Relaxed structures from a DFT study of B in place of Al paired with Sc in place of Al at the 180° domain wall on (11-20) in wurtzite AlN

They can include metastable forms and reference structures, such as a clean host or a free molecule. Learned potentials proposed many of the starting structures, and made any amorphous part.

The defect with the wall at one place (Al118BN120Sc), relaxed in r2SCAN+rVV10:
240
Lattice="9.9454 0 0 0 10.7515 0 -0.0003 2.6871 23.3518" pbc="T T T"
N 2.795 2.966 0.815
Al 4.711 2.979 0.819
N 7.769 2.967 0.811
Al 9.684 2.978 0.819
N 0.309 4.743 0.814
Al 2.224 4.731 0.82
N 5.282 4.743 0.814
Al 7.197 4.73 0.817
N 2.795 8.341 0.815
N 7.769 8.341 0.812
Al 4.71 8.354 0.819
Al 9.685 8.354 0.818
N 0.31 10.118 0.815
Al 2.225 10.106 0.821
N 5.281 10.119 0.813
Al 7.198 10.105 0.813
N 2.805 0.274 2.349
Al 4.696 0.273 2.341
N 7.78 0.275 2.336
Al 9.671 0.272 2.344
N 0.32 2.059 2.347
Al 2.211 2.061 2.343
N 5.293 2.059 2.347
Al 7.184 2.06 2.338
N 2.806 5.65 2.348
Al 4.697 5.649 2.342
N 7.779 5.65 2.344
Al 9.67 5.648 2.343
N 0.32 7.435 2.349
Al 2.211 7.436 2.344
N 5.292 7.435 2.347
Al 7.184 7.435 2.339
N 2.802 2.957 3.898
Al 4.701 2.959 3.9
N 7.775 2.96 3.892
Al 9.673 2.958 3.9
N 0.316 4.752 3.9
Al 2.214 4.75 3.901
N 5.288 4.752 3.897
Al 7.187 4.751 3.896
N 2.801 8.333 3.9
Al 4.699 8.335 3.9
N 7.775 8.334 3.892
Al 9.673 8.335 3.902
N 0.318 10.127 3.903
Al 2.215 10.126 3.904
N 5.286 10.127 3.896
Al 7.185 10.124 3.881
Al 7.191 2.061 5.443
Al 4.699 5.648 5.45
N 7.776 5.653 5.443
Al 7.187 7.442 5.446
N 7.777 11.019 5.416
N 0.315 2.061 5.453
Al 2.214 2.063 5.451
N 5.292 2.061 5.451
N 2.802 5.649 5.451
Al 9.674 5.649 5.454
N 0.314 7.442 5.458
Al 2.213 7.441 5.455
N 5.289 7.44 5.451
N 2.802 11.022 5.459
Al 4.7 11.022 5.452
Al 9.674 11.018 5.46
N 2.809 2.96 7
Al 4.705 2.96 7.002
N 7.774 2.979 6.984
Al 9.67 2.968 6.999
N 0.321 4.758 7.008
Al 2.217 4.753 7.004
N 5.284 4.755 7.003
Al 7.182 4.752 6.987
N 2.807 8.331 7.009
Al 4.702 8.333 7.006
N 7.768 8.331 7.009
Al 9.669 8.33 7.016
N 0.328 10.117 7.024
Al 2.219 10.12 7.012
N 5.28 10.13 7.012
Al 7.183 10.134 6.963
N 7.832 11.111 8.402
N 0.339 2.071 8.54
Al 2.215 2.065 8.548
Al 7.19 2.091 8.54
N 7.777 5.609 8.547
N 5.289 2.062 8.563
Al 4.699 5.64 8.567
Al 9.667 5.635 8.575
N 2.807 5.651 8.562
N 0.328 7.436 8.57
Al 2.214 7.439 8.565
N 5.28 7.433 8.564
Al 7.177 7.39 8.551
N 2.771 11.019 8.585
Al 4.679 11.023 8.578
Al 9.695 11.055 8.561
N 7.808 2.933 10.116
Al 9.727 2.91 10.103
N 2.773 2.963 10.083
Al 4.685 2.966 10.095
N 0.304 4.707 10.104
Al 2.219 4.728 10.081
N 5.289 4.722 10.09
Al 7.212 4.702 10.094
N 7.816 8.17 10.086
Al 9.712 8.332 10.124
N 2.745 8.366 10.107
Al 4.682 8.368 10.087
Al 2.125 10.131 10.129
N 5.222 10.132 10.118
Sc 7.351 10.12 10.111
N 0.182 10.203 10.249
N 9.855 1.837 11.718
Al 2.82 2.038 11.721
N 4.734 2.042 11.731
Al 0.42 5.639 11.732
N 2.331 5.644 11.717
N 7.294 5.623 11.734
Al 5.381 5.659 11.721
Al 2.884 7.414 11.729
N 4.8 7.424 11.711
Al 7.893 7.365 11.744
N 9.808 7.4 11.743
Al 5.35 11.054 11.748
Al 7.913 2.02 11.764
B 0.469 11.064 11.764
N 2.099 11.055 11.761
N 7.212 11.107 11.869
N 9.843 10.229 13.072
Al 0.425 2.901 13.237
Al 5.391 2.949 13.236
Al 2.911 4.741 13.246
N 9.774 4.7 13.238
N 2.312 8.34 13.25
Al 5.391 8.348 13.23
Al 0.434 8.378 13.208
N 7.301 8.356 13.236
Al 2.852 10.133 13.243
N 4.743 10.122 13.247
Al 7.922 10.151 13.249
N 2.303 2.962 13.258
N 7.292 2.963 13.258
N 4.8 4.739 13.25
Al 7.883 4.734 13.257
Al 2.912 2.063 14.802
N 4.811 2.058 14.798
Al 7.872 2.056 14.809
N 9.767 2.061 14.802
Al 0.419 5.649 14.78
Al 5.397 5.647 14.795
N 2.316 5.65 14.792
N 7.298 5.653 14.798
Al 2.91 7.441 14.795
N 4.811 7.441 14.789
Al 7.88 7.448 14.794
N 9.779 7.463 14.768
Al 0.425 11.039 14.751
N 2.312 11.029 14.804
Al 5.391 11.014 14.791
N 7.3 11.009 14.815
Al 0.42 2.963 16.343
N 2.319 2.962 16.348
Al 5.393 2.959 16.349
Al 2.906 4.754 16.345
N 4.805 4.752 16.346
Al 7.881 4.754 16.349
N 9.779 4.759 16.339
Al 0.424 8.335 16.334
N 2.321 8.334 16.346
Al 5.394 8.333 16.345
N 7.292 8.333 16.35
Al 2.907 10.127 16.346
N 4.805 10.125 16.347
N 9.781 10.127 16.309
N 7.29 2.962 16.353
Al 7.882 10.122 16.355
Al 2.907 2.063 17.9
N 4.805 2.062 17.9
Al 7.88 2.063 17.901
N 9.779 2.064 17.895
Al 0.422 5.649 17.895
N 2.319 5.648 17.899
Al 5.394 5.646 17.9
N 7.292 5.647 17.901
Al 2.908 7.439 17.899
N 4.806 7.438 17.898
Al 7.881 7.438 17.9
N 9.779 7.442 17.89
Al 0.421 11.022 17.88
N 2.318 11.022 17.897
Al 5.395 11.021 17.898
N 7.294 11.022 17.903
Al 0.422 2.958 19.447
Al 5.394 2.958 19.45
Al 7.881 4.75 19.45
Al 2.908 4.75 19.449
N 9.779 4.752 19.448
Al 0.422 8.335 19.444
Al 5.394 8.335 19.449
Al 2.907 10.126 19.448
N 9.78 10.128 19.439
N 2.319 2.958 19.452
N 7.292 2.958 19.453
N 4.806 4.751 19.452
N 2.32 8.334 19.451
N 7.293 8.333 19.452
N 4.806 10.127 19.451
Al 7.882 10.125 19.451
Al 0.425 5.648 21.005
N 2.315 5.65 21.002
Al 5.397 5.649 21.006
N 7.288 5.65 21.001
Al 2.911 7.436 21.006
N 4.802 7.435 21.001
Al 7.884 7.435 21.006
N 9.775 7.435 20.998
Al 0.424 11.024 21
N 2.315 11.025 21.001
Al 5.397 11.024 21.006
N 7.289 11.025 21.002
Al 2.91 12.811 21.007
N 4.801 12.81 21.002
Al 7.884 12.811 21.006
N 9.775 12.81 21
Al 0.411 2.977 22.529
N 2.327 2.965 22.535
Al 5.382 2.978 22.528
N 7.298 2.966 22.531
Al 2.897 4.73 22.529
N 4.812 4.743 22.534
Al 7.87 4.729 22.528
N 9.786 4.742 22.533
N 2.326 8.341 22.534
N 7.299 8.341 22.533
Al 0.411 8.354 22.527
Al 5.383 8.354 22.529
Al 2.896 10.106 22.529
N 4.812 10.118 22.534
Al 7.871 10.105 22.528
N 9.786 10.118 22.531

The defect with the wall at one place (Al118BN120Sc), relaxed in r2SCAN+rVV10:
240
Lattice="9.9454 0 0 0 10.7515 0 -0.0003 2.6871 23.3518" pbc="T T T"
N 2.8 2.965 0.817
Al 4.715 2.979 0.821
N 7.773 2.966 0.813
Al 9.689 2.978 0.822
N 0.314 4.743 0.816
Al 2.229 4.73 0.822
N 5.287 4.743 0.815
Al 7.203 4.73 0.819
N 2.8 8.34 0.817
N 7.774 8.341 0.814
Al 4.715 8.354 0.822
Al 9.69 8.354 0.821
N 0.315 10.118 0.818
Al 2.229 10.105 0.823
N 5.286 10.118 0.815
Al 7.203 10.105 0.816
Al 4.7 0.272 2.344
N 7.784 0.274 2.34
Al 9.675 0.271 2.348
Al 2.215 2.059 2.346
N 5.296 2.058 2.348
Al 7.188 2.059 2.34
Al 4.701 5.647 2.344
N 7.783 5.649 2.346
Al 9.674 5.647 2.345
Al 2.215 7.435 2.346
N 5.296 7.434 2.349
Al 7.188 7.434 2.341
N 2.809 0.272 2.352
N 0.324 2.058 2.351
N 2.81 5.648 2.351
N 0.324 7.434 2.351
N 2.804 2.954 3.903
Al 4.703 2.957 3.902
N 7.778 2.958 3.892
Al 9.676 2.957 3.904
Al 2.216 4.748 3.904
N 5.291 4.75 3.899
Al 7.19 4.75 3.898
N 0.319 4.75 3.903
N 2.804 8.331 3.903
Al 4.702 8.333 3.902
N 7.778 8.332 3.895
Al 9.676 8.334 3.906
N 0.32 10.126 3.908
Al 2.217 10.124 3.907
N 5.289 10.125 3.898
Al 7.188 10.123 3.886
Al 7.191 2.06 5.442
N 7.778 5.651 5.445
Al 7.19 7.44 5.448
N 7.778 11.018 5.423
N 0.317 2.06 5.459
Al 2.215 2.059 5.457
N 5.291 2.059 5.452
N 2.804 5.644 5.456
Al 4.702 5.645 5.452
Al 9.676 5.647 5.457
N 0.317 7.441 5.462
Al 2.216 7.437 5.457
N 5.292 7.437 5.454
N 2.802 11.017 5.462
Al 4.7 11.019 5.453
Al 9.675 11.017 5.467
N 2.806 2.955 7.009
Al 4.701 2.956 7.004
N 7.776 2.976 6.981
Al 9.674 2.963 7.009
Al 2.217 4.748 7.009
N 5.287 4.749 7.004
N 0.321 4.755 7.011
Al 7.186 4.752 6.99
N 2.807 8.326 7.012
Al 4.704 8.328 7.011
N 7.771 8.332 7.01
Al 9.673 8.329 7.023
N 0.323 10.118 7.034
Al 2.215 10.117 7.018
N 5.282 10.125 7.011
Al 7.186 10.132 6.971
N 7.824 11.099 8.425
Al 7.182 2.09 8.526
N 7.78 5.615 8.547
Al 7.186 7.398 8.548
N 0.333 2.076 8.559
Al 2.22 2.061 8.562
N 5.28 2.058 8.559
N 2.8 5.633 8.57
Al 4.698 5.635 8.562
Al 9.679 5.632 8.575
N 0.325 7.442 8.579
Al 2.216 7.432 8.563
N 5.283 7.43 8.568
N 2.763 11.008 8.586
Al 4.675 11.014 8.567
Al 9.695 11.05 8.579
N 2.803 2.934 10.135
Al 4.704 2.942 10.129
Al 9.673 2.894 10.136
N 7.788 2.955 10.101
N 0.322 4.698 10.132
Al 2.214 4.724 10.123
N 5.297 4.732 10.112
Al 7.191 4.737 10.11
N 7.831 8.176 10.11
N 2.772 8.345 10.119
Al 4.676 8.336 10.122
N 5.24 10.12 10.12
Sc 7.315 10.139 10.144
Al 9.692 8.327 10.159
Al 2.143 10.137 10.171
N 0.186 10.215 10.287
Al 2.186 1.981 11.64
N 5.337 2.032 11.644
N 2.805 5.64 11.638
Al 9.687 5.644 11.641
Al 4.715 5.654 11.639
Al 2.236 7.398 11.643
N 5.285 7.422 11.647
Al 7.202 7.373 11.646
Al 4.693 11.045 11.639
N 0.258 1.847 11.661
Al 7.255 2.087 11.666
N 7.77 5.618 11.656
N 0.331 7.399 11.655
N 2.815 11.017 11.656
B 9.605 11.098 11.701
N 8.023 11.169 11.751
N 9.868 10.21 13.117
N 2.3 2.947 13.25
Al 0.434 8.397 13.233
N 7.33 8.376 13.246
Al 0.384 2.924 13.264
Al 5.398 2.973 13.28
N 7.304 2.986 13.303
Al 2.89 4.71 13.268
N 4.809 4.729 13.274
Al 7.883 4.73 13.295
N 9.796 4.71 13.267
N 2.346 8.339 13.267
Al 5.404 8.367 13.271
Al 2.905 10.102 13.279
N 4.827 10.122 13.271
Al 7.963 10.138 13.286
Al 0.448 11.038 14.748
Al 2.916 2.059 14.787
N 4.808 2.056 14.801
Al 7.892 2.06 14.809
N 9.777 2.054 14.812
N 2.324 5.648 14.793
Al 5.405 5.649 14.792
Al 0.434 5.655 14.777
N 7.299 5.669 14.802
Al 2.926 7.433 14.789
N 4.82 7.438 14.795
Al 7.898 7.454 14.784
N 9.79 7.462 14.767
N 2.332 11.025 14.802
Al 5.415 11.022 14.793
N 7.309 11.024 14.804
Al 0.431 2.966 16.347
N 2.329 2.96 16.343
Al 2.916 4.752 16.347
N 4.815 4.754 16.348
N 9.787 4.762 16.34
Al 0.438 8.338 16.335
N 2.335 8.332 16.344
Al 5.407 8.335 16.349
N 7.306 8.338 16.345
Al 2.922 10.125 16.349
N 4.82 10.127 16.349
N 9.795 10.129 16.309
Al 5.401 2.961 16.352
N 7.299 2.965 16.355
Al 7.889 4.758 16.351
Al 7.896 10.127 16.351
Al 2.915 2.064 17.898
N 4.814 2.063 17.901
Al 7.89 2.067 17.903
N 9.788 2.065 17.896
N 2.328 5.647 17.899
Al 5.403 5.647 17.901
Al 0.43 5.65 17.896
N 7.301 5.651 17.902
Al 2.918 7.439 17.899
N 4.816 7.439 17.9
Al 7.891 7.442 17.897
N 9.789 7.444 17.89
Al 0.431 11.023 17.881
N 2.328 11.022 17.897
Al 5.405 11.023 17.9
N 7.305 11.025 17.9
Al 0.43 2.96 19.45
N 9.787 4.753 19.449
Al 0.431 8.336 19.445
Al 2.916 10.127 19.449
Al 7.891 10.127 19.45
N 9.789 10.129 19.44
N 2.328 2.958 19.452
Al 5.402 2.96 19.452
N 7.3 2.96 19.454
Al 2.916 4.75 19.45
N 4.814 4.752 19.453
Al 7.889 4.752 19.451
N 2.329 8.334 19.451
Al 5.404 8.336 19.451
N 7.302 8.335 19.451
N 4.815 10.128 19.452
Al 0.432 5.649 21.007
N 2.323 5.649 21.003
Al 5.404 5.649 21.009
N 7.296 5.651 21.003
Al 2.918 7.436 21.008
N 4.809 7.435 21.002
Al 7.891 7.436 21.006
N 9.783 7.436 20.999
Al 0.432 11.024 21.002
N 2.322 11.025 21.002
Al 5.404 11.025 21.008
N 7.296 11.025 21.002
Al 2.917 12.811 21.008
N 4.809 12.81 21.003
Al 7.891 12.812 21.008
N 9.782 12.811 21.002
Al 0.417 2.977 22.532
N 2.333 2.964 22.537
Al 5.388 2.979 22.53
N 7.304 2.966 22.534
Al 2.902 4.729 22.531
N 4.818 4.743 22.536
Al 7.877 4.73 22.529
N 9.792 4.742 22.535
N 2.333 8.34 22.536
N 7.305 8.341 22.534
Al 0.417 8.354 22.529
Al 5.389 8.354 22.53
Al 2.902 10.105 22.531
N 4.818 10.119 22.535
Al 7.877 10.105 22.529
N 9.792 10.119 22.532

The defect with the wall at one place (Al118BN120Sc), relaxed in r2SCAN+rVV10:
240
Lattice="9.9454 0 0 0 10.7515 0 -0.0003 2.6871 23.3518" pbc="T T T"
N 2.799 2.965 0.816
Al 4.715 2.978 0.821
N 7.773 2.966 0.814
Al 9.688 2.978 0.822
N 0.314 4.742 0.816
Al 2.229 4.73 0.821
N 5.286 4.742 0.815
Al 7.202 4.73 0.82
N 2.799 8.34 0.816
N 7.774 8.341 0.815
Al 4.715 8.353 0.821
Al 9.689 8.353 0.822
N 0.315 10.118 0.817
Al 2.229 10.105 0.822
N 5.286 10.117 0.814
Al 7.202 10.105 0.817
Al 4.701 0.272 2.343
N 7.785 0.273 2.339
Al 9.676 0.271 2.347
N 0.325 2.058 2.35
Al 2.216 2.059 2.345
N 5.297 2.058 2.348
Al 7.189 2.059 2.34
N 2.811 5.648 2.35
Al 4.702 5.647 2.344
N 7.784 5.649 2.346
Al 9.675 5.647 2.345
Al 2.216 7.434 2.345
N 5.297 7.433 2.348
Al 7.189 7.434 2.342
N 2.81 0.272 2.35
N 0.325 7.434 2.35
N 2.807 2.955 3.902
Al 4.706 2.957 3.901
N 7.781 2.958 3.893
Al 9.678 2.956 3.903
N 0.321 4.75 3.902
Al 2.219 4.748 3.903
N 5.293 4.75 3.899
Al 7.192 4.749 3.898
N 2.807 8.331 3.901
Al 4.705 8.332 3.901
N 7.78 8.332 3.895
Al 9.679 8.334 3.905
N 0.323 10.125 3.905
Al 2.219 10.123 3.904
N 5.292 10.124 3.896
Al 7.191 10.123 3.886
Al 7.196 2.059 5.443
N 7.782 5.65 5.446
Al 7.193 7.439 5.449
N 7.782 11.018 5.423
N 0.321 2.059 5.457
Al 2.219 2.059 5.455
N 5.296 2.059 5.451
N 2.808 5.644 5.454
Al 4.705 5.645 5.452
Al 9.68 5.646 5.456
N 0.321 7.439 5.459
Al 2.22 7.437 5.455
N 5.296 7.437 5.452
N 2.807 11.018 5.457
Al 4.705 11.019 5.451
Al 9.679 11.016 5.463
N 2.811 2.956 7.006
Al 4.706 2.956 7.002
N 7.781 2.974 6.982
Al 9.679 2.962 7.007
Al 2.221 4.748 7.008
N 5.292 4.749 7.004
N 0.326 4.753 7.009
Al 7.19 4.75 6.991
N 2.813 8.326 7.009
Al 4.709 8.328 7.008
N 7.777 8.329 7.01
Al 9.678 8.328 7.019
N 0.331 10.117 7.026
Al 2.223 10.117 7.011
N 5.289 10.124 7.007
Al 7.192 10.13 6.973
N 7.832 11.097 8.426
Al 7.189 2.087 8.528
N 0.339 2.075 8.556
Al 2.227 2.065 8.561
N 5.287 2.058 8.556
N 2.806 5.636 8.568
Al 4.705 5.635 8.564
N 7.784 5.612 8.55
Al 9.682 5.629 8.575
N 0.331 7.436 8.573
Al 2.223 7.433 8.562
N 5.289 7.429 8.564
Al 7.193 7.398 8.552
N 2.776 11.013 8.574
Al 4.689 11.014 8.566
Al 9.704 11.047 8.572
N 2.806 2.938 10.132
Al 4.715 2.942 10.122
N 7.785 2.936 10.112
Al 9.679 2.893 10.129
N 0.319 4.705 10.132
Al 2.22 4.732 10.118
N 5.298 4.737 10.116
Al 7.199 4.733 10.112
N 7.832 8.175 10.115
N 2.776 8.344 10.117
Al 4.689 8.338 10.11
Al 9.704 8.32 10.144
Al 2.159 10.142 10.145
N 5.256 10.125 10.116
Sc 7.352 10.149 10.158
N 0.197 10.207 10.264
N 0.278 1.864 11.68
Al 2.186 2.014 11.669
N 5.347 2.038 11.667
Al 7.248 2.076 11.706
N 2.818 5.642 11.662
Al 4.705 5.64 11.668
N 7.785 5.619 11.677
Al 9.676 5.626 11.675
N 0.343 7.409 11.677
Al 2.225 7.427 11.674
N 5.292 7.429 11.662
Al 7.186 7.395 11.678
N 2.834 11.022 11.659
Al 4.703 11.021 11.666
N 8.06 11.126 11.844
B 9.638 11.074 11.765
N 0.27 10.228 13.033
Al 9.691 8.401 13.14
Al 2.199 10.125 13.146
N 2.797 2.944 13.177
Al 9.688 2.928 13.183
Al 4.721 2.963 13.183
N 7.779 2.989 13.226
N 0.327 4.697 13.182
Al 2.238 4.713 13.182
N 5.282 4.734 13.2
Al 7.199 4.731 13.206
N 2.798 8.367 13.189
Al 4.727 8.373 13.183
N 7.783 8.352 13.179
N 5.351 10.128 13.175
Al 7.279 10.136 13.233
Al 2.892 2.029 14.819
N 4.809 2.047 14.824
Al 7.877 2.054 14.847
N 9.786 2.057 14.834
Al 0.418 5.669 14.804
N 2.333 5.656 14.809
Al 5.384 5.674 14.827
N 7.303 5.673 14.826
Al 2.9 7.425 14.817
N 4.815 7.438 14.814
Al 7.891 7.431 14.818
N 9.809 7.455 14.787
N 2.302 11.015 14.798
Al 5.401 11.043 14.825
Al 0.389 11.053 14.779
N 7.307 11.044 14.864
Al 0.43 2.968 16.347
N 2.32 2.961 16.346
Al 5.396 2.964 16.347
Al 2.913 4.75 16.341
Al 7.888 4.758 16.348
N 9.78 4.758 16.342
Al 0.433 8.338 16.337
N 2.321 8.335 16.349
Al 5.402 8.339 16.343
N 7.295 8.341 16.349
Al 2.906 10.122 16.333
N 4.799 10.124 16.345
N 9.782 10.123 16.325
N 7.287 2.975 16.363
N 4.804 4.751 16.351
Al 7.893 10.125 16.366
Al 2.911 2.063 17.901
N 4.808 2.064 17.901
Al 7.882 2.067 17.909
N 9.781 2.066 17.899
N 2.324 5.646 17.898
Al 5.398 5.648 17.904
N 7.296 5.65 17.904
Al 0.426 5.65 17.899
Al 2.913 7.438 17.901
N 4.812 7.441 17.898
Al 7.884 7.44 17.903
N 9.782 7.443 17.892
Al 0.426 11.025 17.888
N 2.323 11.022 17.891
Al 5.395 11.023 17.901
N 7.295 11.025 17.911
Al 2.911 4.75 19.45
Al 0.426 8.336 19.447
Al 2.91 10.126 19.446
N 9.784 10.129 19.444
Al 0.425 2.959 19.451
N 2.323 2.958 19.452
Al 5.397 2.959 19.452
N 7.295 2.96 19.458
N 4.809 4.752 19.454
Al 7.885 4.752 19.452
N 9.783 4.753 19.45
N 2.324 8.333 19.451
Al 5.398 8.336 19.451
N 7.297 8.335 19.454
N 4.808 10.127 19.452
Al 7.885 10.127 19.456
Al 0.429 5.649 21.007
N 2.319 5.65 21.003
Al 5.401 5.649 21.009
N 7.292 5.651 21.004
Al 2.915 7.436 21.007
N 4.806 7.435 21.002
Al 7.888 7.436 21.008
N 9.779 7.436 21
Al 0.429 11.024 21.004
N 2.319 11.025 21
Al 5.4 11.024 21.008
N 7.292 11.026 21.006
Al 2.914 12.811 21.008
N 4.805 12.81 21.003
Al 7.888 12.812 21.01
N 9.778 12.81 21.003
Al 0.415 2.977 22.532
N 2.331 2.965 22.536
Al 5.387 2.978 22.53
N 7.302 2.966 22.535
Al 2.901 4.729 22.531
N 4.816 4.742 22.535
Al 7.875 4.73 22.53
N 9.79 4.742 22.535
N 2.331 8.341 22.536
N 7.303 8.341 22.535
Al 0.415 8.353 22.53
Al 5.387 8.354 22.531
Al 2.9 10.105 22.529
N 4.816 10.118 22.535
Al 7.875 10.105 22.532
N 9.79 10.118 22.534

The defect with the wall at one place (Al118BN120Sc), relaxed in r2SCAN+rVV10:
240
Lattice="9.9454 0 0 0 10.7515 0 -0.0003 2.6871 23.3518" pbc="T T T"
N 2.801 2.965 0.817
Al 4.716 2.978 0.821
N 7.774 2.966 0.814
Al 9.689 2.978 0.822
N 0.315 4.743 0.816
Al 2.23 4.73 0.822
N 5.287 4.743 0.815
Al 7.203 4.73 0.82
N 2.8 8.34 0.817
N 7.775 8.341 0.815
Al 4.716 8.354 0.821
Al 9.69 8.353 0.822
N 0.316 10.118 0.818
Al 2.23 10.105 0.823
N 5.287 10.118 0.815
Al 7.203 10.105 0.816
Al 4.701 0.272 2.343
N 7.785 0.274 2.339
Al 9.676 0.271 2.347
Al 2.216 2.059 2.345
N 5.298 2.058 2.348
Al 7.189 2.059 2.34
Al 4.702 5.647 2.344
N 7.785 5.649 2.346
Al 9.675 5.647 2.345
Al 2.216 7.435 2.345
N 5.297 7.434 2.348
Al 7.189 7.434 2.342
N 2.811 0.273 2.351
N 0.325 2.058 2.35
N 2.811 5.648 2.35
N 0.325 7.434 2.351
N 2.806 2.955 3.902
Al 4.705 2.957 3.901
N 7.78 2.958 3.892
Al 9.678 2.957 3.903
Al 2.218 4.748 3.903
N 5.293 4.75 3.899
Al 7.192 4.75 3.898
N 0.32 4.75 3.902
N 2.806 8.331 3.901
Al 4.704 8.333 3.901
N 7.78 8.332 3.895
Al 9.678 8.334 3.905
N 0.322 10.126 3.906
Al 2.219 10.124 3.904
N 5.291 10.125 3.897
Al 7.19 10.123 3.885
Al 7.194 2.059 5.442
N 7.78 5.651 5.445
Al 7.192 7.44 5.448
N 7.78 11.018 5.422
N 0.319 2.06 5.457
Al 2.217 2.06 5.455
N 5.294 2.059 5.451
N 2.806 5.645 5.454
Al 4.704 5.646 5.451
Al 9.678 5.647 5.456
N 0.319 7.44 5.46
Al 2.218 7.437 5.455
N 5.294 7.437 5.452
N 2.805 11.019 5.458
Al 4.703 11.019 5.451
Al 9.678 11.017 5.464
N 2.809 2.957 7.007
Al 4.703 2.957 7.002
N 7.779 2.975 6.981
Al 9.676 2.963 7.006
Al 2.219 4.749 7.008
N 5.29 4.75 7.003
N 0.324 4.755 7.009
Al 7.188 4.751 6.99
N 2.811 8.327 7.009
Al 4.707 8.329 7.008
N 7.774 8.33 7.01
Al 9.676 8.329 7.019
N 0.328 10.118 7.028
Al 2.22 10.118 7.012
N 5.286 10.125 7.007
Al 7.189 10.13 6.971
N 7.829 11.098 8.423
Al 7.186 2.088 8.526
N 7.781 5.612 8.549
N 0.337 2.077 8.555
Al 2.224 2.066 8.561
N 5.284 2.058 8.556
N 2.803 5.636 8.568
Al 4.702 5.635 8.562
Al 9.679 5.631 8.574
N 0.327 7.439 8.574
Al 2.219 7.433 8.561
N 5.286 7.43 8.563
Al 7.19 7.397 8.551
N 2.772 11.013 8.575
Al 4.684 11.015 8.565
Al 9.7 11.05 8.572
N 2.803 2.939 10.132
Al 4.713 2.94 10.123
N 7.782 2.937 10.109
Al 9.676 2.893 10.13
N 0.317 4.704 10.13
Al 2.218 4.733 10.12
N 5.295 4.736 10.113
Al 7.196 4.733 10.112
N 7.829 8.173 10.114
N 2.771 8.346 10.115
Al 4.684 8.337 10.111
Al 9.7 8.321 10.148
N 5.249 10.125 10.115
Al 2.156 10.144 10.15
Sc 7.343 10.146 10.152
N 0.191 10.213 10.272
N 0.268 1.869 11.678
Al 2.184 2.017 11.665
N 5.34 2.042 11.669
Al 7.25 2.077 11.699
N 2.811 5.638 11.663
Al 4.705 5.637 11.661
N 7.777 5.61 11.678
Al 9.675 5.624 11.667
N 0.336 7.411 11.676
Al 2.224 7.428 11.666
N 5.284 7.432 11.661
Al 7.185 7.392 11.672
N 2.823 11.019 11.664
Al 4.697 11.02 11.661
B 9.635 11.069 11.746
N 8.046 11.115 11.831
N 0.27 10.223 13.052
N 2.807 2.944 13.198
Al 4.705 2.949 13.212
Al 9.673 2.913 13.216
N 7.79 2.98 13.248
N 0.33 4.709 13.203
Al 2.219 4.734 13.212
N 5.293 4.739 13.216
Al 7.185 4.745 13.236
N 7.786 8.341 13.2
N 2.809 8.36 13.205
Al 4.71 8.351 13.21
Al 9.674 8.377 13.17
Al 2.181 10.144 13.181
N 5.343 10.133 13.198
Al 7.244 10.143 13.25
Al 2.233 2.035 14.737
N 0.322 2.051 14.75
N 5.281 2.054 14.748
N 2.794 5.657 14.736
Al 4.712 5.672 14.735
N 7.781 5.668 14.745
Al 9.697 5.673 14.719
Al 2.232 7.427 14.725
N 5.289 7.436 14.737
Al 7.208 7.428 14.736
N 0.315 7.459 14.709
N 2.792 11.017 14.724
Al 4.719 11.038 14.727
Al 9.68 11.055 14.695
Al 7.198 2.047 14.755
N 7.773 11.041 14.782
N 9.809 10.12 16.341
Al 0.421 2.983 16.375
N 2.337 2.967 16.369
Al 5.384 2.985 16.381
N 7.3 2.978 16.381
Al 2.9 4.734 16.375
N 4.815 4.75 16.371
Al 7.883 4.738 16.376
N 9.8 4.752 16.363
N 2.334 8.336 16.368
N 7.307 8.348 16.373
Al 0.42 8.354 16.365
Al 5.391 8.358 16.375
Al 2.9 10.103 16.368
N 4.815 10.121 16.366
Al 7.892 10.108 16.39
Al 2.918 2.06 17.899
N 4.809 2.06 17.906
Al 7.89 2.064 17.901
N 9.782 2.061 17.9
Al 0.432 5.651 17.897
N 2.322 5.651 17.904
Al 5.404 5.651 17.899
N 7.296 5.653 17.904
Al 2.919 7.436 17.897
N 4.81 7.437 17.902
Al 7.89 7.438 17.899
N 9.782 7.438 17.896
Al 0.434 11.026 17.884
N 2.324 11.026 17.897
Al 5.405 11.025 17.895
N 7.298 11.028 17.909
Al 0.43 8.337 19.449
Al 2.915 10.126 19.45
N 9.787 10.129 19.444
Al 0.429 2.96 19.452
N 2.326 2.957 19.453
Al 5.402 2.96 19.455
N 7.3 2.959 19.456
Al 2.916 4.749 19.453
N 4.814 4.753 19.453
Al 7.888 4.751 19.454
N 9.786 4.753 19.451
N 2.327 8.333 19.452
Al 5.402 8.337 19.453
N 7.3 8.334 19.454
N 4.814 10.129 19.451
Al 7.889 10.127 19.456
Al 0.431 5.648 21.008
N 2.322 5.65 21.004
Al 5.403 5.649 21.009
N 7.295 5.651 21.004
Al 2.917 7.436 21.008
N 4.808 7.435 21.003
Al 7.89 7.436 21.008
N 9.782 7.436 21.001
Al 0.431 11.024 21.004
N 2.322 11.025 21.002
Al 5.403 11.024 21.008
N 7.295 11.026 21.005
Al 2.917 12.811 21.008
N 4.808 12.81 21.004
Al 7.89 12.812 21.009
N 9.781 12.81 21.003
Al 0.417 2.977 22.532
N 2.333 2.965 22.537
Al 5.389 2.979 22.531
N 7.304 2.966 22.535
Al 2.902 4.729 22.532
N 4.818 4.743 22.536
Al 7.877 4.73 22.53
N 9.792 4.742 22.536
N 2.333 8.341 22.537
N 7.305 8.341 22.536
Al 0.417 8.354 22.531
Al 5.389 8.354 22.531
Al 2.902 10.105 22.53
N 4.818 10.118 22.535
Al 7.877 10.105 22.531
N 9.792 10.118 22.534
